Relaxed structures from a DFT study of a free-standing 3.04 nm thick (110) film of NiAl (Pm-3m); 15 atomic layers, with 8.6 N atoms/nm² adsorbed in an ordered layer on the top face

They can include metastable forms, forms that only their symmetry keeps from distorting, and reference structures, such as a clean host or a free molecule. Many lattices were held, and may come from another functional.

A film (15 Al, 1 N and 15 Ni atoms), relaxed in PBEsol:
31
Lattice="2.8616 0 0 0 4.0469 0 0 0 43.3" pbc="T T F"
Al 1.413 2.024 7.426
Ni 2.843 0 7.615
Al 1.411 0 9.529
Ni 2.842 2.023 9.548
Ni 2.84 0.003 11.544
Al 1.409 2.026 11.561
Al 1.405 0.006 13.578
Ni 2.836 2.03 13.582
Ni 2.831 0.005 15.605
Al 1.4 2.029 15.603
Al 1.395 0.007 17.628
Ni 2.825 2.031 17.625
Al 1.389 2.033 19.649
Ni 2.819 0.01 19.653
Al 1.383 0.015 21.674
Ni 2.814 2.037 21.673
Ni 2.808 0.03 23.696
Al 1.377 2.051 23.702
Al 1.37 0.033 25.724
Ni 2.801 2.058 25.731
Ni 2.795 0.034 27.752
Al 1.364 2.066 27.757
Al 1.359 0.084 29.77
Ni 2.789 2.11 29.79
Ni 2.785 0.133 31.766
Al 1.355 2.125 31.838
Al 1.351 0.026 33.76
Ni 2.783 2.062 33.915
Ni 2.78 0.046 35.633
Al 1.348 2.212 36.257
N 2.779 1.322 36.875

A film (15 Al, 1 N and 15 Ni atoms), relaxed in PBEsol:
31
Lattice="2.8616 0 0 0 4.0469 0 0 0 43.3" pbc="T T F"
Al 1.429 2.025 7.401
Ni 2.86 0.001 7.59
Al 1.429 0.001 9.506
Ni 2.86 2.024 9.525
Ni 2.859 0.003 11.524
Al 1.429 2.026 11.541
Al 1.428 0.005 13.562
Ni 2.859 2.029 13.565
Ni 2.857 0.003 15.593
Al 1.427 2.027 15.592
Al 1.425 0.004 17.621
Ni 2.856 2.028 17.619
Al 1.424 2.028 19.649
Ni 2.855 0.005 19.652
Al 1.424 0.006 21.678
Ni 2.855 2.029 21.678
Ni 2.856 0.015 23.704
Al 1.425 2.035 23.706
Ni 2.857 2.023 25.734
Al 1.427 4.044 25.731
Al 1.428 1.987 27.763
Ni 2.859 4.004 27.758
Ni 2.86 1.973 29.797
Al 1.429 3.996 29.775
Al 1.428 1.937 31.839
Ni 2.859 3.991 31.771
Al 1.427 3.866 33.764
Ni 2.857 1.85 33.916
Ni 2.857 3.871 35.635
Al 1.426 1.99 36.256
N 2.857 1.101 36.875

A film (15 Al, 1 N and 15 Ni atoms), relaxed in PBEsol:
31
Lattice="2.8616 0 0 0 4.0469 0 0 0 43.3" pbc="T T F"
Al 1.431 2.027 7.394
Ni 0 0.003 7.582
Al 1.431 0.004 9.498
Ni 0 2.027 9.519
Ni 0 0.003 11.517
Al 1.431 2.027 11.535
Al 1.43 0.004 13.556
Ni 2.861 2.028 13.561
Ni 2.859 0 15.588
Al 1.428 2.024 15.588
Al 1.426 0.004 17.618
Ni 2.857 2.027 17.614
Ni 2.854 0.011 19.649
Al 1.423 2.032 19.645
Al 1.42 0.004 21.673
Ni 2.851 2.026 21.674
Ni 2.848 0.007 23.7
Al 1.417 2.033 23.703
Al 1.413 0.031 25.728
Ni 2.844 2.059 25.731
Ni 2.841 0.033 27.753
Al 1.41 2.056 27.76
Al 1.408 0.048 29.776
Ni 2.839 2.062 29.796
Ni 2.838 0.122 31.798
Al 1.407 2.136 31.825
Al 1.408 0.112 33.789
Ni 2.839 2.141 33.875
Ni 2.839 3.996 35.851
Al 1.409 2.126 35.982
N 1.409 0.492 36.872

A film (15 Al, 1 N and 15 Ni atoms), relaxed in PBEsol:
31
Lattice="2.8616 0 0 0 4.0469 0 0 0 43.3" pbc="T T F"
Al 1.428 2.031 7.404
Ni 2.859 0.008 7.593
Al 1.428 0.007 9.508
Ni 2.859 2.031 9.526
Ni 2.859 0.006 11.524
Al 1.428 2.029 11.541
Al 1.428 0.005 13.56
Ni 2.859 2.027 13.564
Ni 2.859 0.007 15.588
Al 1.428 2.03 15.587
Al 1.428 0.007 17.613
Ni 2.859 2.03 17.609
Ni 2.859 0.008 19.638
Al 1.428 2.031 19.633
Al 1.428 0.006 21.658
Ni 2.859 2.031 21.658
Al 1.428 2.022 23.683
Ni 2.859 4.042 23.677
Al 1.428 0 25.703
Ni 2.859 2.024 25.709
Ni 2.859 0.005 27.73
Al 1.428 2.02 27.732
Al 1.428 4 29.746
Ni 2.859 1.974 29.762
Ni 2.859 3.946 31.742
Al 1.428 1.953 31.812
Al 1.428 4.042 33.736
Ni 2.859 2.004 33.893
Ni 2.859 4.009 35.61
Al 1.428 1.841 36.232
N 2.859 2.73 36.85

A film (15 Al, 1 N and 15 Ni atoms), relaxed in r2SCAN:
31
Lattice="2.8616 0 0 0 4.0469 0 0 0 43.3" pbc="T T F"
Al 1.428 2.03 7.416
Ni 2.859 0.007 7.589
Al 1.428 0.008 9.503
Ni 2.859 2.032 9.533
Ni 2.859 0.007 11.522
Al 1.428 2.03 11.54
Al 1.428 0.005 13.56
Ni 2.859 2.027 13.559
Ni 2.859 0.005 15.59
Al 1.428 2.029 15.583
Al 1.428 0.006 17.611
Ni 2.859 2.029 17.607
Ni 2.859 0.008 19.634
Al 1.428 2.031 19.633
Al 1.428 0.005 21.657
Ni 2.859 2.03 21.659
Al 1.428 2.021 23.685
Ni 2.859 4.042 23.677
Ni 2.859 2.02 25.711
Al 1.428 4.044 25.704
Ni 2.859 0.003 27.732
Al 1.428 2.017 27.732
Al 1.428 3.998 29.748
Ni 2.859 1.97 29.763
Ni 2.859 3.948 31.747
Al 1.428 1.955 31.81
Al 1.428 0.004 33.739
Ni 2.859 2.013 33.884
Ni 2.859 4.014 35.613
Al 1.428 1.851 36.232
N 2.859 2.719 36.847
